Relaxed structures: In0.3125Ga0.6875As0.1875Sb0.8125/In0.5Ga0.5Sb on GaSb(001)

Each layer is strained to the substrate's lattice, and an alloy is one quasirandom cell.

A superlattice of the two layers (As4Ga27In21Sb44), relaxed in r2SCAN:
96
Lattice="8.6394 0 0 0 8.6394 0 0 0 38.1513" pbc="T T T"
In 0.037 8.613 0.747
In 4.271 8.586 0.747
Ga 8.554 4.376 0.84
In 4.399 4.362 0.891
As 6.588 4.417 2.347
Sb 2.056 4.344 2.431
Sb 6.477 8.553 2.395
Sb 2.152 8.632 2.555
Ga 6.506 6.38 3.845
In 6.517 2.265 3.877
Ga 2.127 2.213 4.014
Ga 2.14 6.439 4.026
Sb 4.385 6.424 5.432
Sb 4.28 2.202 5.53
Sb 8.576 6.444 5.471
Sb 0.042 2.188 5.619
Ga 4.348 8.604 6.949
Ga 8.616 8.581 7.005
Ga 4.428 4.344 7.057
Ga 8.527 4.376 7.102
Sb 2.176 4.428 8.443
As 6.458 4.349 8.516
Sb 2.172 8.52 8.47
Sb 6.473 8.636 8.53
Ga 6.49 2.285 9.919
In 2.124 2.182 10.036
Ga 6.406 6.384 9.991
Ga 2.247 6.439 10.083
As 4.343 6.434 11.401
Sb 4.441 2.181 11.528
Sb 8.629 6.371 11.503
Sb 8.495 2.298 11.628
In 4.34 8.493 13.033
In 4.391 4.444 13.126
In 8.615 8.611 13.133
Ga 8.544 4.386 13.24
Sb 2.1 4.331 14.743
As 6.53 4.46 14.673
Sb 6.448 8.503 14.811
Sb 2.185 8.636 14.816
In 6.457 2.293 16.176
Ga 2.186 2.19 16.313
Ga 6.487 6.336 16.27
Ga 2.157 6.454 16.302
Sb 0.047 2.242 17.835
Sb 4.33 6.42 17.812
Sb 8.631 6.387 17.79
Sb 4.28 2.184 17.909
Ga 4.35 8.591 19.344
Ga 0.004 4.334 19.409
Ga 4.309 4.336 19.423
In 8.611 8.617 19.442
Sb 2.154 4.337 20.912
Sb 6.477 4.378 20.936
Sb 2.29 8.621 20.965
Sb 6.35 8.56 21.054
In 2.217 2.183 22.649
Ga 6.434 6.43 22.59
In 6.435 2.191 22.662
In 2.198 6.457 22.685
Sb 8.511 6.478 24.189
Sb 0.01 2.142 24.316
Sb 4.444 6.381 24.313
Sb 4.322 2.267 24.452
Ga 4.372 4.372 25.998
In 8.605 4.354 25.98
In 4.362 8.601 25.99
In 8.585 8.586 25.993
Sb 2.266 4.429 27.552
Sb 6.387 4.323 27.676
Sb 2.158 8.53 27.663
Sb 6.47 0.003 27.785
In 2.207 2.194 29.219
Ga 6.435 2.193 29.242
Ga 2.204 6.443 29.231
Ga 6.445 6.453 29.238
Sb 0.004 6.387 30.683
Sb 8.543 2.27 30.776
Sb 4.326 6.486 30.821
Sb 4.42 2.143 30.923
Ga 8.587 4.363 32.34
In 8.621 8.618 32.339
Ga 4.364 4.349 32.369
Ga 4.363 8.6 32.431
Sb 2.145 4.312 33.778
Sb 6.486 4.423 33.943
Sb 2.228 0.021 33.961
Sb 6.438 8.536 34.055
In 2.143 2.246 35.628
In 6.491 2.194 35.618
In 2.14 6.41 35.573
Ga 6.493 6.443 35.636
Sb 4.385 6.419 37.187
Sb 4.321 2.205 37.321
Sb 8.57 6.377 37.259
Sb 8.629 2.29 37.387
